Relaxed surfaces of CoO2H (Pmn21)

Miller indices refer to the conventional cell with roughly a = 2.8 Å, b = 4.2 Å, c = 4.7 Å. A slab's termination, or an adsorbate's site, needn't be the most stable one. Unless it was free, the lattice is the bulk crystal's, which may come from another functional.

A (001) slab (6 Co, 6 H and 12 O atoms), relaxed in r2SCAN+rVV10 with the first 8 atoms held:
24
Lattice="2.8324 0 0 0 4.1237 0 0 0 26.9445" pbc="T T F"
O 0 2.029 11.636
H 0 1.141 12.266
Co 1.416 3.118 12.319
O 0 0.04 12.996
O 1.416 2.095 13.949
Co 0 1.006 14.632
H 1.416 2.983 14.579
O 1.416 4.084 15.309
O 0 2.229 6.925
H 0 1.29 7.225
Co 1.416 3.087 7.805
O 0 0.038 8.354
O 1.416 2.089 9.322
Co 0 1.04 9.934
H 1.416 3.232 10.082
O 1.416 4.103 10.669
O 0 2.029 16.259
H 0 1.16 16.855
Co 1.416 3.1 16.989
O 0 0.02 17.607
O 1.416 2.092 18.573
Co 0 1.018 19.123
H 1.416 3.344 19.699
O 1.416 0.158 20.002

A (110) slab (10 Co, 10 H and 20 O atoms), relaxed in r2SCAN+rVV10:
40
Lattice="4.6257 0 0 0 5.0028 0 0 0 24.4892" pbc="T T F"
O 3.064 1.633 7.008
O 3.824 4.135 7.007
H 2.401 0.939 7.294
H 4.488 3.441 7.29
Co 4.562 0.706 7.676
Co 2.328 3.208 7.68
O 0.69 2.383 8.122
O 1.575 4.884 8.122
O 3.922 0.69 9.367
O 2.972 3.19 9.371
Co 4.587 2.365 9.865
Co 2.31 4.865 9.875
H 2.208 2.248 9.997
H 0.058 4.756 9.987
O 1.594 1.529 10.471
O 0.667 4.036 10.471
O 3.908 2.282 11.679
O 2.966 4.783 11.676
Co 2.278 1.436 12.248
H 4.537 1.555 12.18
Co 4.591 3.985 12.241
H 2.224 3.866 12.309
O 0.653 0.638 12.813
O 1.596 3.139 12.81
O 2.979 1.385 14.018
O 3.907 3.892 14.018
H 2.371 0.665 14.502
H 4.521 3.173 14.493
Co 4.623 0.556 14.614
Co 2.274 3.056 14.624
O 0.659 2.231 15.119
O 1.609 4.73 15.122
O 3.887 0.536 16.368
O 3.002 3.037 16.367
Co 0.016 2.212 16.809
Co 2.249 4.714 16.813
H 2.176 1.98 17.2
H 0.088 4.482 17.195
O 1.511 1.286 17.482
O 0.751 3.788 17.481

A (012) slab (12 Co, 12 H and 24 O atoms), relaxed in r2SCAN+rVV10 with the first 22 atoms held:
48
Lattice="2.8324 0 0 0 9.4561 0 0 0 26.3367" pbc="T T F"
O 0 8.173 11.044
Co 0 2.218 11.14
O 1.416 3.502 11.077
O 1.416 0.975 11.219
H 0 7.09 11.16
O 0 5.773 11.258
H 1.416 3.968 12.061
Co 1.416 8.788 12.173
O 0 2.314 13.062
O 1.416 7.099 13.094
H 0 1.231 13.177
O 1.416 4.572 13.236
Co 0 5.815 13.158
O 0 9.369 13.275
H 1.416 7.565 14.078
Co 1.416 2.928 14.191
O 1.416 1.239 15.111
O 0 5.91 15.079
H 0 4.827 15.195
Co 0 9.412 15.175
O 0 3.51 15.292
O 1.416 8.168 15.253
H 0 0.058 6.783
O 1.416 5.537 6.843
O 0 1.012 6.938
O 1.416 3.166 7.178
Co 0 4.337 7.215
H 1.416 6.197 7.565
Co 1.416 1.548 8.067
O 0 4.571 9.033
O 1.416 9.314 9.034
H 0 3.209 9.133
O 0 2.149 9.219
O 1.416 6.854 9.168
Co 0 8.039 9.21
H 1.416 0.35 9.986
Co 1.416 5.204 10.101
H 1.416 1.604 16.039
Co 1.416 6.549 16.193
O 0 0.099 17.047
Co 0 3.505 17.168
O 1.416 4.861 17.201
O 0 7.039 17.327
H 0 8.049 17.347
O 1.416 2.406 17.498
H 1.416 5.281 18.077
Co 1.416 0.721 18.171
O 0 0.851 19.258

A (011) slab (16 Co, 16 H and 32 O atoms), relaxed in r2SCAN+rVV10 with the first 24 atoms held:
64
Lattice="5.6648 0 0 0 6.197 0 0 0 26.3326" pbc="T T F"
O 1.416 1.514 11.396
O 4.249 1.514 11.396
Co 0 2.715 11.726
Co 2.832 2.715 11.726
Co 1.416 5.847 11.763
Co 4.249 5.847 11.763
O 1.416 3.95 12.084
O 4.249 3.95 12.084
O 0 6.038 12.994
O 2.832 6.038 12.994
H 1.416 4.07 13.166
H 4.249 4.07 13.166
H 0 1.118 13.331
H 2.832 1.118 13.331
O 0 2.18 13.574
O 2.832 2.18 13.574
O 1.416 4.258 14.474
O 4.249 4.258 14.474
Co 1.416 2.394 14.841
Co 4.249 2.394 14.841
Co 0 5.459 14.804
Co 2.832 5.459 14.804
O 1.416 0.497 15.162
O 4.249 0.497 15.162
H 2.855 2.051 7.041
H 5.643 2.051 7.041
H 1.416 4.843 7.285
O 0.015 2.953 7.388
O 2.818 2.953 7.388
O 1.416 4.969 8.246
O 4.249 5.051 8.265
Co 4.249 3.145 8.634
Co 1.416 3.05 8.66
Co 2.875 6.186 8.732
Co 5.623 6.186 8.732
O 1.416 1.206 8.985
O 4.249 1.229 8.965
O 0 3.316 9.903
O 2.832 3.316 9.903
H 0.007 4.405 10.192
H 2.825 4.405 10.192
H 1.416 1.376 10.278
H 4.249 1.408 10.315
O 0.006 5.627 10.529
O 2.826 5.627 10.529
O 2.837 2.592 16.054
O 5.66 2.592 16.054
H 1.416 0.61 16.263
H 4.249 0.629 16.264
H 2.841 3.969 16.45
H 5.656 3.969 16.45
O 2.834 4.969 16.65
O 5.663 4.969 16.65
O 1.416 0.845 17.531
O 4.249 0.863 17.556
Co 0.042 2.054 17.812
Co 2.79 2.054 17.812
Co 1.416 5.146 18.005
Co 4.249 5.25 17.975
O 1.416 3.194 18.27
O 4.249 3.26 18.319
O 2.842 5.373 19.104
O 5.656 5.373 19.104
H 4.249 3.385 19.285
